Relaxed crystal structures

GaSiO3 (C2/c), no spin, relaxed in r2SCAN:
{"group": "C2/c", "cell": {"a": 9.699, "b": 8.96, "c": 5.356, "beta": 106.26}, "sites": [["Ga", "4e", 0, 0.2923, 0.25], ["Ga", "4e", 0, 0.8972, 0.25], ["Si", "8f", 0.2875, 0.0883, 0.2087], ["O", "8f", 0.111, 0.0686, 0.1211], ["O", "8f", 0.3548, 0.2524, 0.2729], ["O", "8f", 0.3424, 0.0101, -0.0223]]}

NdGa (Cmcm), no spin, relaxed in r2SCAN:
{"group": "Cmcm", "cell": {"a": 4.491, "b": 11.252, "c": 4.174}, "sites": [["Nd", "4c", 0, 0.1388, 0.25], ["Ga", "4c", 0, 0.4298, 0.25]]}

NdTe (Fm-3m), no spin, relaxed in r2SCAN:
{"group": "Fm-3m", "cell": {"a": 6.359}, "sites": [["Nd", "4a", 0, 0, 0], ["Te", "4b", 0.5, 0.5, 0.5]]}

ZnTe (F-43m), no spin, relaxed in r2SCAN:
{"group": "F-43m", "cell": {"a": 6.115}, "sites": [["Zn", "4a", 0, 0, 0], ["Te", "4c", 0.25, 0.25, 0.25]]}
